Relaxed surfaces of Pa2BrClC2 (P4mm)

Miller indices refer to the conventional cell with roughly a = 4.0 Å, c = 7.7 Å. A slab's termination, or an adsorbate's site, needn't be the most stable one. Unless it was free, the lattice is the bulk crystal's, which may come from another functional.

A (001) slab (2 Br, 4 C, 2 Cl and 4 Pa atoms), relaxed in r2SCAN with the first 4 atoms held:
12
Lattice="3.9515 0 0 0 3.9515 0 0 0 28.6772" pbc="T T F"
Pa 1.976 1.976 11.563
Br 0 0 13.271
Cl 1.976 1.976 15.406
Pa 0 0 16.916
Cl 1.976 1.976 7.675
Pa 0 0 9.261
C 1.976 0 10.414
C 0 1.976 10.414
C 1.976 0 18.071
C 0 1.976 18.071
Pa 1.976 1.976 19.218
Br 0 0 20.975

A (101) slab (5 Br, 10 C, 5 Cl and 10 Pa atoms), relaxed in r2SCAN with the first 12 atoms held:
30
Lattice="3.9515 0 0 0 8.6156 0 0 0 32.2801" pbc="T T F"
Pa 0 4.991 12.933
C 1.976 6.022 13.465
Cl 1.976 2.743 13.996
Br 0 8.555 14.773
C 0 5.116 15.221
Pa 1.976 6.131 15.745
Pa 0 3.179 16.444
C 1.976 4.21 16.977
Cl 1.976 0.931 17.507
Br 0 6.743 18.284
C 0 3.304 18.732
Pa 1.976 4.319 19.256
Br 0 3.266 7.744
C 0 8.611 8.197
Pa 1.976 0.985 8.626
Pa 0 6.746 9.473
C 1.976 7.768 9.939
Cl 1.976 4.551 10.504
Br 0 1.701 11.179
C 0 6.933 11.725
Pa 1.976 7.95 12.231
Pa 0 1.362 19.967
C 1.976 2.4 20.477
Cl 1.976 7.78 21.071
Br 0 4.933 21.793
C 0 1.55 22.249
Pa 1.976 2.553 22.733
Pa 0 8.315 23.549
C 1.976 0.716 23.998
Cl 1.976 6.281 24.411

A (100) slab (8 Br, 16 C, 8 Cl and 16 Pa atoms), relaxed in r2SCAN with the first 18 atoms held:
48
Lattice="3.9515 0 0 0 15.3119 0 0 0 31.3058" pbc="T T F"
C 0 1.161 13.677
Pa 1.976 2.303 13.677
Cl 1.976 6.146 13.677
C 0 8.816 13.677
Pa 1.976 9.959 13.677
Cl 1.976 13.802 13.677
Pa 0 0 15.653
C 1.976 1.161 15.653
Br 0 4.011 15.653
Pa 0 7.656 15.653
C 1.976 8.816 15.653
Br 0 11.667 15.653
C 0 1.161 17.629
Pa 1.976 2.303 17.629
Cl 1.976 6.146 17.629
C 0 8.816 17.629
Pa 1.976 9.959 17.629
Cl 1.976 13.802 17.629
Br 0 4.295 7.523
C 1.976 8.335 7.831
Pa 0 7.315 8.005
C 0 1.607 9.713
Pa 1.976 9.701 9.743
Pa 1.976 2.582 9.771
C 0 8.622 9.776
Cl 1.976 5.964 9.871
Cl 1.976 13.958 9.998
Pa 0 0.17 11.481
Br 0 11.503 11.526
C 1.976 1.352 11.635
C 1.976 8.702 11.723
Br 0 4.117 11.811
Pa 0 7.536 11.834
Br 0 11.773 19.495
Pa 0 15.192 19.472
C 1.976 1.047 19.583
C 1.976 9.008 19.67
Br 0 3.847 19.779
Pa 0 7.826 19.825
Cl 1.976 6.302 21.308
Cl 1.976 13.62 21.435
C 0 0.966 21.53
Pa 1.976 10.238 21.535
Pa 1.976 2.045 21.563
C 0 9.263 21.593
Pa 0 14.971 23.301
C 1.976 0.679 23.475
Br 0 11.951 23.783

A (103) slab (5 Br, 10 C, 5 Cl and 10 Pa atoms), relaxed in r2SCAN with the first 12 atoms held:
30
Lattice="3.9515 0 0 0 14.1117 0 0 0 25.4975" pbc="T T F"
Pa 1.976 10.382 10.953
C 1.976 8.103 11.065
Br 0 12.968 11.316
Cl 1.976 1.675 12.038
C 0 6.443 12.137
Pa 0 4.153 12.234
Pa 1.976 7.063 13.097
C 1.976 4.783 13.209
Br 0 9.649 13.46
Cl 1.976 12.467 14.181
C 0 3.124 14.281
Pa 0 0.834 14.378
Cl 1.976 8.515 7.448
C 0 13.02 7.835
Pa 0 10.781 8.007
Pa 1.976 13.672 8.724
C 1.976 11.426 8.937
Br 0 1.911 9.029
Cl 1.976 5.148 9.722
C 0 9.738 9.994
Pa 0 7.452 10.114
Pa 1.976 3.759 15.233
C 1.976 1.49 15.344
Br 0 6.282 15.673
Cl 1.976 9.557 16.403
C 0 13.951 16.423
Pa 0 11.698 16.638
Pa 1.976 0.467 17.345
C 1.976 12.37 17.545
Br 0 2.952 17.927

A (102) slab (5 Br, 10 C, 5 Cl and 10 Pa atoms), relaxed in r2SCAN with the first 8 atoms held:
30
Lattice="3.9515 0 0 0 11.0032 0 0 0 27.8723" pbc="T T F"
C 1.976 6.134 11.874
C 0 4.715 13.249
Pa 0 2.489 13.79
Br 0 8.118 13.921
Cl 1.976 0.019 14.08
Pa 1.976 5.51 14.069
C 1.976 3.296 14.624
C 0 1.877 15.998
Cl 1.976 7.546 6.656
C 0 10.992 8.115
Pa 0 8.733 8.28
Br 0 3.352 8.621
Pa 1.976 0.627 8.948
C 1.976 9.385 9.27
C 0 7.555 10.349
Pa 0 5.319 11.063
Pa 1.976 8.359 11.28
Br 0 0.052 11.373
Cl 1.976 2.825 11.393
Pa 0 10.64 16.518
Br 0 5.256 16.644
Pa 1.976 2.678 16.816
Cl 1.976 8.197 16.858
C 1.976 0.468 17.337
C 0 10.065 18.722
Pa 0 7.908 19.394
Pa 1.976 10.869 19.504
Br 0 2.373 19.608
Cl 1.976 5.752 19.551
C 1.976 8.742 20.151
